Relaxed point defects in Nb2O5 (C2/m)

Each is one defect in a periodic cell, named by the atoms that it adds and removes. Nearby atoms may have rearranged, and its site needn't be the most stable one. Unless it was free, the lattice is the bulk crystal's, which may come from another functional.

Ru in place of one Nb atom (Nb47O120Ru, charge +3), loosely relaxed in r2SCAN:
168
Lattice="0 11.3991 0 -14.3761 5.6996 0.0047 4.2024 5.6996 14.4938" pbc="T T T"
O -3.082 1.901 0.826
O -1.036 3.807 0.845
O -3.089 5.703 0.839
O -1.036 7.601 0.844
O -3.081 9.508 0.83
O -7.139 5.702 0.861
O -7.142 9.509 0.88
O -1.042 11.404 0.86
O -7.142 13.295 0.88
O -11.401 5.703 1.068
O -11.387 9.502 1.064
O -11.387 13.303 1.064
O -9.049 7.596 1.159
O -9.033 11.403 1.212
O -9.05 15.212 1.156
O -13.112 7.602 1.315
O -13.105 11.403 1.303
O -5.011 11.405 1.28
O -13.112 15.204 1.315
Nb -6.962 3.784 1.442
O -5.022 3.804 1.356
Nb -3.107 3.796 1.449
Nb -10.826 7.601 1.443
Nb -6.961 7.618 1.442
O -5.021 7.606 1.354
Nb -3.107 7.611 1.448
Nb -6.944 11.401 1.422
Nb -10.826 15.204 1.443
Nb -13.638 9.506 1.484
Nb -10.821 11.403 1.452
Nb -3.105 11.405 1.468
Nb -13.638 13.3 1.484
Nb -13.641 17.103 1.496
O -2.8 3.737 3.205
O -7.201 7.575 3.209
O -2.8 7.662 3.204
O -7.066 11.398 3.225
O -2.908 11.41 3.244
O -7.205 15.222 3.208
O 0.586 3.816 3.271
O -10.945 7.601 3.259
O 0.585 7.591 3.271
O -10.966 11.401 3.264
O 0.556 11.403 3.281
O -10.944 15.201 3.258
O -5.055 7.802 4.907
O -5.054 15.006 4.902
O -4.976 11.396 5.019
O -6.966 5.697 5.143
O -3.133 5.702 5.134
O -7.153 9.514 5.076
O -3.044 9.683 5.137
O -7.141 13.278 5.077
O 1.155 5.703 5.195
O -11.463 9.487 5.17
O 1.166 9.518 5.187
O -3.051 13.118 5.163
O -11.466 13.317 5.169
O 1.166 13.288 5.187
O -11.448 17.101 5.185
Nb -10.854 7.588 5.33
Nb -6.954 7.6 5.335
Nb -3.231 7.573 5.347
Nb -11.011 11.402 5.348
Nb -7.228 11.39 5.322
Nb -10.856 15.216 5.33
Nb -6.956 15.18 5.334
Nb -3.232 15.223 5.35
O -1.19 3.691 5.414
Nb 0.63 3.77 5.386
O -9.032 7.565 5.376
Nb 0.629 7.637 5.387
O -1.19 7.715 5.412
O -9.136 11.405 5.409
Ru -3.286 11.398 5.4
O -1.248 11.401 5.439
Nb 0.588 11.403 5.389
O -9.033 15.23 5.375
O -3.392 11.382 7.101
O -6.765 7.639 7.237
O -3.39 7.665 7.19
O -11.196 11.402 7.224
O -6.731 11.392 7.18
O -6.765 15.146 7.236
O -3.396 15.149 7.19
O -11.148 15.186 7.218
O -11.148 19.016 7.219
O 0.892 3.815 7.268
O 0.89 7.593 7.268
O 0.878 11.404 7.258
O -9.043 11.401 8.942
O -2.99 9.551 9.037
O -2.986 13.256 9.01
O -9.024 15.207 9.011
O -9.024 18.996 9.012
Nb -6.959 7.59 9.143
Nb -10.838 11.401 9.128
Nb -6.98 11.381 9.082
Nb -10.827 15.199 9.106
Nb -6.959 15.168 9.143
O -3.053 17.102 9.058
Nb -10.827 19.002 9.107
Nb -3.214 7.631 9.181
O -1.129 7.597 9.224
Nb 0.678 7.601 9.187
O -1.1 11.397 9.207
Nb 0.699 11.401 9.189
Nb -3.213 15.193 9.185
O -1.128 15.198 9.225
Nb 0.679 15.2 9.186
O 1.239 5.702 9.334
O -11.37 9.505 9.302
O 1.246 9.498 9.325
O -11.37 13.297 9.302
O 1.246 13.305 9.326
O -11.366 17.101 9.287
O -7.156 9.511 9.404
Nb -3.174 11.414 9.442
O -7.161 13.278 9.408
O -7.097 17.093 9.359
O -5.073 11.406 9.462
O -5.076 7.654 9.564
O -5.077 15.141 9.565
O -2.986 7.63 11.249
O -10.73 11.402 11.224
O -10.753 15.202 11.223
O -2.986 15.166 11.25
O -10.753 19.002 11.224
O 0.823 7.603 11.262
O -7.334 11.396 11.295
O -2.989 11.42 11.339
O 0.826 11.404 11.264
O -7.363 15.216 11.309
O 0.822 15.204 11.263
O -7.363 18.98 11.309
Nb 3.471 5.703 13.014
Nb 3.483 9.505 13.013
Nb -7.088 11.401 13.049
Nb 3.483 13.299 13.013
Nb 0.67 7.602 13.067
Nb 0.665 11.403 13.07
Nb -7.049 15.204 13.054
O -5.127 15.194 13.143
Nb -3.196 15.204 13.053
Nb 0.67 15.204 13.067
Nb -7.048 18.997 13.054
O -5.127 19.006 13.142
Nb -3.195 18.998 13.051
O 2.959 7.602 13.198
O -5.136 11.401 13.185
Nb -3.238 11.403 13.201
O 2.959 11.403 13.202
O 2.959 15.203 13.199
O -1.115 7.6 13.318
O -1.12 11.401 13.312
O -1.116 15.203 13.319
O 1.244 17.103 13.447
O 1.233 9.502 13.456
O 1.232 13.304 13.459
O -3.023 9.494 13.612
O -3.023 13.31 13.617
O -3.032 17.101 13.583
O -9.126 11.402 13.659
O -7.069 13.298 13.68
O -9.118 15.202 13.656
O -7.054 17.101 13.698
O -9.118 19.001 13.655
O -7.07 20.904 13.681

Ru in place of one Nb atom (Nb47O120Ru, atomic moments summing to 2.8 μB), relaxed in r2SCAN:
168
Lattice="0 11.3991 0 -14.3761 5.6996 0.0047 4.2024 5.6996 14.4938" pbc="T T T"
O -3.079 1.892 0.838
O -1.044 3.802 0.849
O -3.088 5.699 0.836
O -1.044 7.598 0.849
O -3.079 9.507 0.838
O -7.151 5.699 0.876
O -7.149 9.497 0.878
O -1.052 11.399 0.87
O -7.149 13.301 0.878
O -11.403 5.699 1.06
O -9.062 7.605 1.136
O -11.404 9.499 1.065
O -11.404 13.298 1.065
O -9.063 15.194 1.136
O -9.055 11.399 1.171
O -13.122 7.599 1.308
O -13.121 11.399 1.306
O -5.012 11.4 1.315
O -13.122 15.199 1.308
Nb -6.973 3.808 1.419
O -5.024 3.796 1.351
Nb -10.835 7.598 1.434
Nb -6.973 7.59 1.419
O -5.024 7.604 1.351
Nb -10.836 11.398 1.44
Nb -6.97 11.398 1.409
Nb -10.835 15.199 1.434
Nb -3.116 3.795 1.459
Nb -3.116 7.603 1.459
Nb -13.646 9.5 1.49
Nb -3.121 11.399 1.477
Nb -13.646 13.298 1.489
Nb -13.647 17.099 1.488
O -2.79 3.76 3.201
O -10.948 7.59 3.244
O -7.217 7.584 3.188
O -2.791 7.638 3.201
O -10.961 11.397 3.248
O -7.135 11.399 3.191
O -10.949 15.203 3.244
O -7.217 15.215 3.188
O 0.589 3.802 3.272
O 0.589 7.598 3.272
O -2.864 11.398 3.252
O 0.579 11.399 3.271
O -5.077 7.594 4.901
O -5.077 15.205 4.901
O -4.994 11.4 5.029
O -3.02 5.7 5.126
O -7.169 9.504 5.122
O -7.172 13.294 5.12
O -7.181 5.699 5.164
O 1.183 5.7 5.185
O -11.404 9.498 5.163
O -3.077 9.535 5.217
O 1.182 9.501 5.179
O -11.403 13.299 5.164
O -3.077 13.267 5.213
O 1.184 13.298 5.178
O -11.444 17.098 5.164
Nb -10.858 7.598 5.329
Nb -6.94 7.602 5.312
Nb -10.823 11.399 5.329
Nb -6.866 11.397 5.307
Ru -3.126 11.406 5.284
Nb -10.858 15.2 5.329
Nb -6.939 15.191 5.311
Nb 0.665 3.802 5.404
O -9.06 7.594 5.378
Nb -3.217 7.614 5.376
Nb 0.665 7.597 5.404
O -9.034 11.4 5.376
O -1.171 11.401 5.44
Nb 0.651 11.4 5.397
O -9.061 15.208 5.377
Nb -3.215 15.198 5.375
O -1.139 3.774 5.464
O -1.14 7.623 5.464
O -6.764 7.62 7.237
O -11.156 11.397 7.225
O -6.796 11.4 7.234
O -3.317 11.401 7.16
O -11.166 15.202 7.228
O -6.764 15.176 7.237
O -11.165 18.993 7.228
O 0.97 3.796 7.28
O -3.42 7.568 7.256
O 0.969 7.603 7.28
O 0.94 11.4 7.272
O -3.42 15.229 7.256
O -9.043 11.399 9.016
Nb -3.21 11.402 9.048
O -9.041 15.193 9.012
O -9.041 19.005 9.012
Nb -6.964 7.6 9.125
Nb -10.839 11.398 9.098
Nb -6.954 11.396 9.127
Nb -10.841 15.195 9.102
Nb -6.964 15.192 9.125
Nb -10.841 18.999 9.102
Nb -3.236 7.601 9.182
O -1.113 7.606 9.153
Nb 0.68 7.598 9.182
O -1.106 11.395 9.154
Nb 0.689 11.398 9.185
Nb -3.236 15.202 9.181
O -1.113 15.189 9.153
Nb 0.68 15.198 9.182
O 1.231 5.699 9.346
O -11.368 9.498 9.325
O -2.973 9.496 9.279
O -11.368 13.298 9.324
O -2.971 13.301 9.279
O -11.367 17.097 9.319
O -2.952 17.098 9.322
O -7.159 9.499 9.408
O 1.24 9.5 9.353
O -7.16 13.298 9.41
O 1.24 13.297 9.353
O -7.169 17.098 9.374
O -5.083 11.399 9.485
O -5.102 7.589 9.588
O -5.101 15.207 9.587
O -10.756 11.398 11.237
O -3.008 11.399 11.241
O -10.755 15.199 11.235
O -10.755 18.996 11.235
O -2.973 7.603 11.292
O 0.795 7.594 11.269
O -7.372 11.398 11.314
O 0.799 11.4 11.27
O -7.39 15.21 11.314
O -2.973 15.193 11.291
O 0.795 15.205 11.27
O -7.39 18.987 11.314
Nb 3.471 5.698 13.018
Nb 3.473 9.498 13.019
Nb -3.201 11.399 13.012
Nb 3.473 13.297 13.019
Nb 0.663 7.596 13.075
Nb -7.052 11.398 13.053
O -5.148 11.397 13.146
Nb 0.663 11.399 13.076
Nb -7.061 15.2 13.051
O -5.149 15.199 13.147
Nb -3.207 15.195 13.064
Nb 0.663 15.201 13.075
Nb -7.061 18.996 13.051
O -5.15 18.994 13.147
Nb -3.207 19.002 13.064
O 2.951 7.599 13.208
O 2.948 11.398 13.206
O 2.95 15.196 13.208
O -1.113 7.596 13.348
O -1.118 11.397 13.328
O -1.113 15.198 13.348
O 1.228 9.497 13.456
O 1.228 13.3 13.456
O 1.233 17.098 13.463
O -3.022 9.503 13.586
O -3.022 13.293 13.586
O -3.024 17.098 13.602
O -9.137 11.398 13.667
O -7.092 13.3 13.684
O -9.132 15.2 13.664
O -7.085 17.097 13.693
O -9.132 18.994 13.663
O -7.092 20.895 13.684

Ru in place of one Nb atom (Nb47O120Ru, charge +2, atomic moments summing to 0.9 μB), loosely relaxed in r2SCAN:
168
Lattice="0 11.3991 0 -14.3761 5.6996 0.0047 4.2024 5.6996 14.4938" pbc="T T T"
O -3.088 1.899 0.831
O -7.15 5.702 0.839
O -3.088 5.703 0.841
O -3.088 9.508 0.831
O -1.04 3.807 0.851
O -1.04 7.601 0.851
O -7.148 9.501 0.859
O -1.053 11.403 0.875
O -7.148 13.302 0.858
O -11.399 5.702 1.069
O -9.056 7.602 1.145
O -11.396 9.502 1.069
O -11.396 13.302 1.069
O -9.057 15.205 1.145
O -9.05 11.403 1.173
O -5.025 3.806 1.337
O -13.115 7.6 1.324
O -5.025 7.602 1.336
O -13.109 11.402 1.306
O -5.024 11.405 1.281
O -13.115 15.205 1.323
Nb -6.972 3.8 1.416
Nb -3.114 3.794 1.447
Nb -10.831 7.602 1.444
Nb -6.971 7.601 1.416
Nb -3.114 7.612 1.447
Nb -6.968 11.4 1.408
Nb -10.831 15.202 1.444
Nb -13.641 9.504 1.49
Nb -10.831 11.402 1.452
Nb -3.125 11.403 1.476
Nb -13.641 13.301 1.49
Nb -13.652 17.102 1.504
O -2.805 3.735 3.202
O -7.196 7.567 3.189
O -2.804 7.668 3.202
O -7.116 11.4 3.196
O -2.915 11.401 3.248
O -7.196 15.229 3.189
O 0.588 3.815 3.275
O -10.938 7.602 3.258
O 0.589 7.592 3.274
O -10.952 11.401 3.264
O 0.552 11.403 3.289
O -10.939 15.2 3.257
O -5.051 7.785 4.901
O -5.049 15.015 4.9
O -7.007 5.696 5.146
O -3.111 5.7 5.121
O -7.203 9.512 5.08
O -3.035 9.68 5.147
O -5.029 11.398 5.064
O -7.204 13.281 5.082
O 1.159 5.704 5.201
O -11.433 9.496 5.177
O 1.179 9.511 5.192
O -3.036 13.121 5.15
O -11.433 13.309 5.177
O 1.181 13.295 5.192
O -11.436 17.102 5.179
Nb -10.852 7.591 5.333
Nb -6.95 7.604 5.314
Nb -3.221 7.577 5.35
Nb -10.892 11.403 5.348
Nb -7.031 11.388 5.33
Nb -10.851 15.213 5.333
Nb -6.949 15.171 5.314
O -1.175 3.7 5.42
Nb 0.651 3.787 5.396
O -9.036 7.558 5.378
Nb 0.65 7.62 5.397
O -1.176 7.702 5.419
O -9.074 11.402 5.417
Ru -3.242 11.4 5.385
Nb 0.609 11.403 5.409
O -9.036 15.245 5.378
Nb -3.217 15.221 5.35
O -1.203 11.401 5.51
O -3.42 11.397 7.141
O -6.765 7.636 7.225
O -3.402 7.643 7.189
O -11.182 11.402 7.233
O -6.792 11.392 7.234
O -11.15 15.195 7.227
O -6.762 15.15 7.225
O -3.401 15.16 7.188
O -11.149 19.009 7.227
O 0.905 3.809 7.278
O 0.906 7.6 7.278
O 0.936 11.404 7.281
O -2.973 9.525 9.029
O -9.047 11.405 9.002
O -2.973 13.282 9.023
O -9.028 15.209 9.011
O -9.029 18.999 9.012
Nb -6.97 7.586 9.124
Nb -10.85 11.403 9.119
Nb -6.993 11.379 9.131
Nb -10.834 15.203 9.109
Nb -6.97 15.172 9.124
O -3.011 17.103 9.058
Nb -10.835 19.003 9.11
Nb -3.224 7.62 9.185
O -1.123 7.598 9.227
Nb 0.679 7.605 9.193
O -1.106 11.399 9.206
Nb 0.694 11.403 9.189
Nb -3.223 15.205 9.185
O -1.123 15.201 9.228
Nb 0.68 15.201 9.194
O 1.236 5.704 9.347
O -11.371 9.503 9.313
O 1.245 9.501 9.343
Nb -3.208 11.412 9.276
O -11.371 13.303 9.313
O 1.246 13.306 9.343
O -11.361 17.102 9.313
O -7.154 9.499 9.416
O -7.155 13.291 9.415
O -7.115 17.095 9.365
O -5.089 11.403 9.522
O -5.084 7.631 9.557
O -5.084 15.175 9.557
O -2.992 7.624 11.244
O -10.75 11.402 11.237
O -10.747 15.197 11.232
O -2.992 15.175 11.244
O -10.748 19.007 11.232
O 0.828 7.606 11.27
O -7.378 11.399 11.317
O -2.994 11.407 11.257
O 0.828 11.405 11.271
O -7.368 15.215 11.309
O 0.828 15.203 11.27
O -7.368 18.981 11.309
Nb 3.472 5.702 13.023
Nb 3.48 9.502 13.018
Nb 3.479 13.301 13.019
Nb -3.203 15.2 13.047
Nb -3.203 19.002 13.047
Nb 0.668 7.602 13.072
Nb -7.072 11.401 13.06
O -5.137 11.4 13.141
Nb -3.217 11.402 13.085
Nb 0.666 11.403 13.073
Nb -7.056 15.204 13.051
O -5.135 15.195 13.138
Nb 0.668 15.204 13.073
Nb -7.056 18.997 13.051
O -5.135 19.003 13.138
O 2.956 7.603 13.212
O 2.956 11.402 13.205
O 2.956 15.201 13.213
O -1.12 7.602 13.311
O -1.122 11.401 13.304
O -1.12 15.2 13.311
O 1.23 9.502 13.463
O 1.23 13.303 13.463
O 1.237 17.102 13.45
O -3.03 9.502 13.578
O -3.029 13.3 13.58
O -3.036 17.1 13.565
O -9.131 11.402 13.674
O -7.077 13.3 13.687
O -9.123 15.199 13.662
O -7.068 17.1 13.691
O -9.123 19.002 13.661
O -7.077 20.901 13.687

Ru in place of one Nb atom (Nb47O120Ru, charge -2, atomic moments summing to 0.9 μB), loosely relaxed in r2SCAN:
168
Lattice="0 11.3991 0 -14.3761 5.6996 0.0047 4.2024 5.6996 14.4938" pbc="T T T"
O -3.1 1.889 0.816
O -1.071 3.798 0.839
O -3.095 5.7 0.787
O -1.07 7.604 0.839
O -3.1 9.51 0.815
O -7.146 5.7 0.895
O -7.175 9.506 0.9
O -1.047 11.4 0.854
O -7.175 13.293 0.901
O -11.402 5.7 1.058
O -11.427 9.503 1.056
O -11.426 13.296 1.056
O -9.085 7.604 1.166
O -9.079 11.4 1.164
O -9.084 15.199 1.167
O -5.062 3.793 1.333
O -13.136 7.606 1.303
O -5.062 7.609 1.334
O -13.15 11.4 1.301
O -13.136 15.195 1.303
Nb -7.004 3.794 1.422
Nb -3.157 3.787 1.403
Nb -10.863 7.603 1.428
Nb -7.004 7.605 1.422
Nb -3.156 7.612 1.402
Nb -10.856 11.399 1.432
Nb -6.977 11.399 1.435
O -5.038 11.401 1.351
Nb -3.118 11.399 1.444
Nb -10.863 15.195 1.427
Nb -13.676 9.5 1.472
Nb -13.676 13.301 1.472
Nb -13.654 17.1 1.516
O -2.825 3.796 3.146
O -2.824 7.602 3.146
O -10.987 7.594 3.239
O -7.217 7.604 3.203
O -10.977 11.398 3.238
O -7.196 11.399 3.21
O -2.794 11.398 3.183
O -10.988 15.204 3.239
O -7.216 15.196 3.204
O 0.562 3.799 3.258
O 0.562 7.603 3.259
O 0.586 11.401 3.286
O -5.083 7.586 4.914
O -5.065 11.399 4.941
O -5.083 15.215 4.918
O -3.003 5.7 5.046
O -11.409 9.501 5.143
O -3.031 9.492 5.09
O -11.41 13.297 5.143
O -3.032 13.306 5.088
O -7.218 5.699 5.166
O 1.198 5.7 5.16
O -7.197 9.498 5.178
O 1.199 9.495 5.203
O -7.195 13.299 5.177
O 1.2 13.305 5.202
O -11.416 17.099 5.175
Nb -10.865 7.604 5.314
O -9.066 7.606 5.348
Nb -6.949 7.595 5.314
Nb -3.207 7.595 5.345
Nb -10.849 11.4 5.332
Nb -6.915 11.394 5.341
Nb -10.866 15.196 5.313
O -9.066 15.196 5.347
Nb -6.949 15.193 5.314
Nb -3.206 15.205 5.345
Nb 0.668 3.799 5.396
Nb 0.668 7.602 5.396
O -9.053 11.402 5.351
Nb -3.17 11.4 5.39
O -1.141 3.793 5.477
O -1.142 7.606 5.477
O -1.136 11.399 5.498
Nb 0.693 11.401 5.543
O -6.779 7.587 7.241
O -3.416 7.557 7.235
O -11.129 11.398 7.222
O -11.143 15.193 7.216
O -6.783 15.211 7.241
O -3.414 15.24 7.236
O -11.145 19.003 7.216
O 0.991 3.828 7.256
O 0.99 7.573 7.256
O -6.765 11.4 7.257
O -3.378 11.399 7.257
O 0.952 11.402 7.351
O -9.016 11.4 9.016
O -9.044 15.201 9.012
O -9.044 18.996 9.008
Nb -6.974 7.594 9.133
O -1.114 7.614 9.1
Nb -10.811 11.398 9.114
Nb -10.851 15.195 9.093
Nb -6.975 15.2 9.133
O -1.113 15.178 9.099
Nb -10.85 18.999 9.093
Nb -3.228 7.595 9.163
Nb 0.685 7.597 9.171
Nb -6.919 11.397 9.173
Nb -3.15 11.406 9.204
O -1.098 11.396 9.173
Nb -3.227 15.218 9.164
Nb 0.685 15.199 9.171
O 1.258 5.699 9.298
O -11.344 9.502 9.315
O -2.982 9.484 9.289
O 1.264 9.47 9.324
O -11.345 13.294 9.314
O -2.982 13.316 9.292
O 1.265 13.328 9.326
O -11.376 17.097 9.326
O -7.147 9.492 9.396
Nb 0.701 11.399 9.447
O -7.145 13.305 9.396
O -7.181 17.098 9.418
O -2.921 17.099 9.353
O -5.098 15.235 9.55
O -5.098 7.563 9.552
O -5.061 11.397 9.55
O 0.776 7.546 11.226
O -10.729 11.4 11.224
O -10.774 15.206 11.219
O 0.775 15.254 11.226
O -10.768 18.989 11.219
O -2.998 7.619 11.282
O -7.298 11.4 11.315
O -2.924 11.397 11.264
O 0.793 11.399 11.313
O -7.394 15.186 11.312
O -2.999 15.178 11.283
O -7.394 19.011 11.312
Nb 3.519 5.7 13.021
Nb 0.646 7.585 13.044
Nb 3.422 9.483 13.002
Nb 3.425 13.318 13.001
Nb 0.646 15.212 13.044
Nb -6.892 11.399 13.057
O -5.059 11.398 13.137
Nb -2.897 11.399 13.078
Nb -7.076 15.196 13.056
O -5.172 15.228 13.146
Nb -3.214 15.196 13.063
Nb -7.075 19.001 13.056
O -5.171 18.969 13.147
Nb -3.213 19.001 13.063
O 2.962 7.585 13.195
Ru 0.851 11.399 13.22
O 2.912 11.402 13.227
O 2.961 15.214 13.191
O -1.136 7.575 13.332
O -1.042 11.4 13.318
O -1.136 15.22 13.332
O 1.221 9.42 13.419
O 1.223 13.378 13.418
O 1.246 17.098 13.461
O -3.056 9.469 13.63
O -3.058 13.328 13.63
O -3.055 17.098 13.617
O -9.11 11.399 13.656
O -7.077 13.307 13.698
O -9.171 15.203 13.65
O -7.124 17.099 13.69
O -9.169 18.997 13.653
O -7.077 20.89 13.698

V in place of one Nb atom (Nb47O120V), loosely relaxed in r2SCAN:
168
Lattice="0 11.3991 0 -14.3761 5.6996 0.0047 4.2024 5.6996 14.4938" pbc="T T T"
O -3.098 1.91 0.796
O -1.049 3.796 0.836
O -3.093 5.701 0.774
O -1.049 7.606 0.836
O -3.098 9.491 0.796
O -1.048 11.4 0.837
O -7.123 5.7 0.864
O -7.169 9.499 0.885
O -7.169 13.299 0.885
O -11.408 5.699 1.06
O -9.066 7.582 1.134
O -11.407 9.497 1.061
O -11.407 13.3 1.061
O -9.066 15.218 1.134
O -9.07 11.4 1.152
O -13.123 7.599 1.307
O -13.127 11.4 1.307
O -5.041 11.401 1.336
O -13.123 15.201 1.307
Nb -6.977 3.796 1.429
O -5.043 3.795 1.352
Nb -3.13 3.824 1.415
Nb -10.839 7.598 1.441
Nb -6.976 7.602 1.429
O -5.043 7.608 1.353
Nb -3.129 7.578 1.416
Nb -10.844 11.399 1.44
Nb -6.98 11.399 1.426
Nb -3.128 11.4 1.419
Nb -10.839 15.2 1.441
Nb -13.655 9.499 1.482
Nb -13.656 13.301 1.482
Nb -13.654 17.099 1.486
O -2.8 3.827 3.158
O -10.949 7.594 3.25
O -7.22 7.597 3.203
O -2.799 7.574 3.16
O -10.961 11.397 3.249
O -7.201 11.4 3.202
O -2.803 11.399 3.161
O -10.949 15.2 3.25
O -7.219 15.203 3.203
O 0.579 3.797 3.269
O 0.579 7.602 3.269
O 0.577 11.4 3.271
O -5.081 7.603 4.91
O -5.077 11.401 4.929
O -5.081 15.198 4.91
O -3.013 5.701 5.099
O -3.009 9.502 5.072
O -3.009 13.298 5.071
O -7.208 5.7 5.169
O 1.189 5.7 5.191
O -11.413 9.498 5.163
O -7.209 9.501 5.168
O 1.191 9.504 5.183
O -11.413 13.3 5.163
O -7.209 13.298 5.168
O 1.192 13.296 5.182
O -11.417 17.099 5.166
Nb -10.857 7.6 5.338
Nb -6.946 7.595 5.318
Nb -3.212 7.603 5.345
Nb -10.857 11.4 5.333
Nb -6.946 11.395 5.321
Nb -10.857 15.2 5.338
Nb -6.947 15.195 5.318
Nb -3.212 15.199 5.344
Nb 0.664 3.799 5.401
O -9.062 7.602 5.388
Nb 0.664 7.602 5.401
O -9.061 11.402 5.378
Nb -3.207 11.401 5.354
Nb 0.668 11.401 5.407
O -9.062 15.201 5.387
O -1.136 3.798 5.485
O -1.136 7.601 5.486
O -1.132 11.4 5.48
O -6.76 7.601 7.242
O -3.412 7.609 7.239
O -11.158 11.398 7.231
O -6.751 11.399 7.248
O -11.171 15.209 7.235
O -6.76 15.198 7.242
O -3.411 15.188 7.238
O -11.171 18.986 7.235
O 0.985 3.777 7.279
O 0.985 7.623 7.279
O -3.381 11.399 7.253
O 0.947 11.401 7.305
O -9.03 11.398 9.017
O -9.036 15.198 9.007
O -9.036 18.999 9.007
Nb -6.96 7.598 9.131
O -1.114 7.594 9.125
Nb -10.832 11.398 9.107
Nb -6.951 11.398 9.134
Nb -10.835 15.196 9.111
Nb -6.96 15.197 9.131
O -1.114 15.198 9.124
Nb -10.835 18.998 9.111
Nb -3.229 7.604 9.161
Nb 0.681 7.598 9.179
Nb -3.221 11.403 9.18
O -1.096 11.397 9.206
Nb 0.699 11.398 9.199
Nb -3.229 15.202 9.16
Nb 0.682 15.198 9.179
O 1.236 5.699 9.335
O -11.365 9.498 9.319
O -2.963 9.498 9.324
O -11.365 13.298 9.319
O -2.963 13.299 9.324
O -11.371 17.098 9.337
O -2.97 17.098 9.314
O -7.154 9.5 9.403
O 1.239 9.505 9.39
O -7.155 13.297 9.403
O 1.239 13.292 9.392
O -7.157 17.098 9.402
O -5.094 7.6 9.573
O -5.082 11.398 9.599
O -5.094 15.195 9.572
O -10.762 11.399 11.231
O -10.75 15.203 11.229
O -10.748 18.994 11.229
O -2.98 7.595 11.288
O 0.781 7.597 11.253
O -7.38 11.399 11.321
O -2.907 11.398 11.307
O -7.386 15.199 11.316
O -2.981 15.201 11.288
O 0.78 15.206 11.253
O -7.386 18.999 11.316
O 0.809 11.4 11.394
Nb 3.457 5.699 13.016
Nb 3.45 9.517 13.013
Nb 3.451 13.282 13.013
Nb 0.659 7.631 13.064
Nb -7.043 11.399 13.055
O -5.114 11.398 13.113
Nb -3.18 11.399 13.072
V 0.695 11.403 13.053
Nb -7.068 15.197 13.056
Nb -3.206 15.198 13.06
Nb 0.658 15.17 13.064
Nb -7.067 18.999 13.056
Nb -3.205 18.999 13.061
O 2.933 7.609 13.192
O 2.93 11.4 13.204
O -5.15 15.178 13.151
O 2.933 15.19 13.192
O -5.15 19.016 13.151
O -1.117 7.592 13.342
O -0.932 11.401 13.34
O -1.118 15.205 13.342
O 1.202 9.562 13.411
O 1.202 13.239 13.409
O 1.218 17.099 13.432
O -2.972 9.507 13.6
O -2.973 13.291 13.6
O -3.034 17.098 13.598
O -9.14 11.398 13.652
O -7.086 13.292 13.688
O -9.143 15.202 13.66
O -7.081 17.098 13.685
O -9.142 18.994 13.66
O -7.085 20.904 13.688
